Relaxed structures: P42/mnm TiO2(110) on Pa-3 MgSe2(110)

3 cells of TiO2(110) on 1 of MgSe2(110), with [1-10] along [001]; the film is strained by +2.7% and −0.7% in the plane and −0.7% along its normal. The learned potential PET-MAD placed the film on the substrate, for up to three pairs of terminations. DFT then relaxed up to 6 Å on each side of the interface, with the rest of the substrate held and the rest of the film rigid, and the same atoms of each slab alone.

The interface (16 Mg, 72 O, 32 Se and 36 Ti atoms), relaxed in r2SCAN+rVV10:
156
Lattice="6.4411 0 0 0 9.1091 0 0 0 50.4" pbc="T T F"
Se 5.458 2.262 6.562
Se 5.722 5.902 7.5
Se 0.795 7.771 7.565
Mg 3.246 2.304 7.907
Mg 3.304 6.923 7.984
Se 0.571 2.331 8.387
Se 3.967 0.098 8.973
Mg 6.397 4.597 9.771
Mg 0.112 9.101 9.816
Se 2.466 5.49 9.94
Se 3.917 3.616 10.013
Se 2.553 9.108 10.913
Se 5.768 6.844 11.178
Se 5.755 1.307 12.171
Mg 3.22 2.277 12.171
Se 0.686 3.248 12.171
Mg 3.22 6.832 12.171
Se 0.686 6.832 13.141
Se 3.907 4.554 13.478
Mg 0 0 14.448
Se 2.534 0.97 14.448
Mg 0 4.554 14.448
Se 3.907 8.139 14.448
Se 2.534 4.554 15.418
Se 5.755 2.277 15.755
Mg 3.22 2.277 16.725
Se 5.755 5.862 16.725
Mg 3.22 6.832 16.725
Se 0.686 7.802 16.725
Se 0.686 2.277 17.696
Se 3.907 0 18.032
Mg 6.44 0.004 19.014
Se 3.918 3.569 18.976
Mg 6.439 4.557 18.982
Se 2.544 5.511 19.019
Se 2.546 0.008 19.982
Se 5.746 6.855 20.31
Se 0.756 3.179 21.198
Mg 3.321 2.238 21.325
Mg 3.235 6.886 21.303
Se 5.826 1.249 21.386
Se 0.733 6.946 22.223
Se 4.066 4.6 22.405
Mg 0.093 4.65 23.309
Se 2.727 1.118 23.812
Se 3.585 7.97 23.8
Mg 6.379 9.061 23.776
Se 2.548 4.159 24.11
O 6.234 1.392 25.268
O 6.256 4.51 25.253
O 6.332 7.669 25.339
Ti 6.266 2.859 26.354
O 4.293 6.034 26.406
Ti 6.335 6.001 26.417
O 1.779 2.981 26.51
O 4.287 2.981 26.488
O 1.814 6.077 26.486
Ti 2.971 1.485 26.626
Ti 3.173 4.536 26.595
Ti 3.047 7.574 26.624
O 1.809 9.048 26.571
O 4.286 9.105 26.578
Ti 6.21 8.983 26.67
O 6.279 1.523 27.813
O 6.256 4.579 27.789
O 6.225 7.499 27.843
O 3.033 1.496 28.505
O 3.045 4.531 28.497
O 3.076 7.548 28.493
Ti 6.237 1.453 29.737
O 4.998 3.004 29.748
Ti 6.251 4.479 29.655
O 1.095 9.073 29.746
O 1.093 3.012 29.757
Ti 3.016 2.984 29.783
Ti 3.037 6.002 29.794
O 4.996 6.038 29.787
O 1.096 6.053 29.768
Ti 6.256 7.496 29.773
Ti 3.026 9.053 29.811
O 4.999 9.087 29.757
O 3.046 1.487 31.012
O 3.046 4.523 31.012
O 3.046 7.56 31.012
O 6.268 1.487 31.718
O 6.268 4.523 31.718
O 6.268 7.56 31.718
Ti 3.048 1.487 32.977
O 1.79 3 32.978
O 4.303 3.01 32.974
Ti 6.269 3.005 32.977
Ti 3.048 4.524 32.977
O 1.79 6.036 32.978
O 4.303 6.047 32.974
Ti 6.269 6.042 32.977
Ti 3.048 7.56 32.977
O 1.79 9.073 32.978
O 4.303 9.083 32.974
Ti 6.269 9.078 32.977
O 6.266 1.487 34.234
O 6.266 4.523 34.234
O 6.266 7.56 34.234
O 3.047 1.487 34.94
O 3.047 4.523 34.94
O 3.047 7.56 34.94
Ti 6.268 1.487 36.198
O 1.083 3.01 36.195
Ti 3.048 3.005 36.198
O 5.01 3 36.2
Ti 6.268 4.524 36.198
O 1.083 6.047 36.195
Ti 3.048 6.042 36.198
O 5.01 6.036 36.2
Ti 6.268 7.56 36.198
O 1.083 9.083 36.195
Ti 3.048 9.078 36.198
O 5.01 9.073 36.2
O 3.046 1.487 37.456
O 3.046 4.523 37.456
O 3.046 7.56 37.456
O 6.268 1.487 38.161
O 6.268 4.523 38.161
O 6.268 7.56 38.161
Ti 6.369 3.009 39.31
Ti 6.369 6.045 39.31
Ti 6.369 9.082 39.31
O 1.761 3 39.427
O 4.334 3.004 39.437
O 1.761 6.037 39.427
O 4.334 6.04 39.437
O 1.761 9.073 39.427
O 4.334 9.076 39.437
Ti 3.139 1.497 39.535
Ti 3.139 4.533 39.535
Ti 3.139 7.57 39.535
O 6.271 1.487 40.668
O 6.271 4.523 40.668
O 6.271 7.56 40.668
O 3.041 1.48 41.368
O 3.041 4.517 41.368
O 3.041 7.553 41.368
Ti 6.262 1.491 42.45
Ti 6.262 4.527 42.45
Ti 6.262 7.564 42.45
O 1.03 3.007 42.767
O 5.054 3.006 42.76
O 1.03 6.044 42.767
O 5.054 6.042 42.76
O 1.03 9.08 42.767
O 5.054 9.079 42.76
Ti 3.039 3.026 42.855
Ti 3.039 6.062 42.855
Ti 3.039 9.098 42.855
O 3.044 1.494 43.884
O 3.044 4.53 43.884
O 3.044 7.567 43.884

The strained slab of P42/mnm TiO2(110) alone (72 O and 36 Ti atoms), relaxed in r2SCAN+rVV10:
108
Lattice="6.4411 0 0 0 9.1091 0 0 0 32" pbc="T T F"
O 6.27 1.493 6.709
O 6.27 4.53 6.709
O 6.27 7.566 6.709
Ti 6.267 0.002 7.736
Ti 6.267 3.038 7.736
Ti 6.267 6.074 7.735
O 1.841 3.002 7.821
O 4.254 3.001 7.813
O 1.841 6.037 7.821
O 4.254 6.038 7.813
O 1.84 9.074 7.821
O 4.254 9.074 7.813
Ti 3.047 1.477 8.123
Ti 3.048 4.513 8.123
Ti 3.047 7.55 8.123
O 6.269 1.459 9.225
O 6.269 4.495 9.225
O 6.269 7.532 9.226
O 3.058 1.472 9.911
O 3.058 4.508 9.911
O 3.057 7.545 9.911
Ti 6.348 1.471 11.06
Ti 6.349 4.508 11.059
Ti 6.349 7.544 11.059
O 1.119 2.987 11.159
O 4.988 2.985 11.171
O 1.12 6.023 11.158
O 4.988 6.022 11.171
O 1.12 9.059 11.159
O 4.988 9.058 11.171
Ti 3.134 2.986 11.269
Ti 3.134 6.022 11.27
Ti 3.134 9.058 11.27
O 3.051 1.468 12.427
O 3.051 4.504 12.427
O 3.051 7.541 12.427
O 6.274 1.468 13.132
O 6.274 4.504 13.132
O 6.274 7.541 13.132
Ti 3.054 1.468 14.391
O 1.796 2.981 14.392
O 4.309 2.991 14.388
Ti 6.275 2.986 14.391
Ti 3.054 4.505 14.391
O 1.796 6.017 14.392
O 4.309 6.028 14.388
Ti 6.275 6.023 14.391
Ti 3.054 7.541 14.391
O 1.796 9.054 14.392
O 4.309 9.064 14.388
Ti 6.275 9.059 14.391
O 6.272 1.468 15.648
O 6.272 4.504 15.648
O 6.272 7.541 15.648
O 3.053 1.468 16.354
O 3.053 4.504 16.354
O 3.053 7.541 16.354
Ti 6.274 1.468 17.612
O 1.088 2.991 17.609
Ti 3.054 2.986 17.613
O 5.016 2.981 17.614
Ti 6.274 4.505 17.612
O 1.088 6.028 17.609
Ti 3.054 6.023 17.613
O 5.016 6.017 17.614
Ti 6.274 7.541 17.612
O 1.088 9.064 17.609
Ti 3.054 9.059 17.613
O 5.016 9.054 17.614
O 3.051 1.468 18.87
O 3.051 4.504 18.87
O 3.051 7.541 18.87
O 6.274 1.468 19.575
O 6.274 4.504 19.575
O 6.274 7.541 19.575
Ti 6.375 2.99 20.724
Ti 6.375 6.026 20.724
Ti 6.375 9.063 20.724
O 1.767 2.981 20.841
O 1.767 6.018 20.841
O 1.767 9.054 20.841
Ti 3.145 1.478 20.949
O 4.34 2.985 20.852
Ti 3.145 4.514 20.949
O 4.34 6.021 20.852
Ti 3.145 7.551 20.949
O 4.34 9.057 20.852
O 6.277 1.468 22.082
O 6.277 4.504 22.082
O 6.277 7.541 22.082
O 3.047 1.461 22.782
O 3.047 4.498 22.782
O 3.047 7.534 22.782
Ti 6.268 1.472 23.865
Ti 6.268 4.508 23.865
Ti 6.268 7.545 23.865
O 1.036 2.988 24.181
O 5.06 2.987 24.174
O 1.036 6.025 24.181
O 5.06 6.023 24.174
O 1.036 9.061 24.181
O 5.06 9.059 24.174
Ti 3.045 3.006 24.27
Ti 3.045 6.043 24.27
Ti 3.045 9.079 24.27
O 3.05 1.475 25.298
O 3.05 4.511 25.298
O 3.05 7.548 25.298
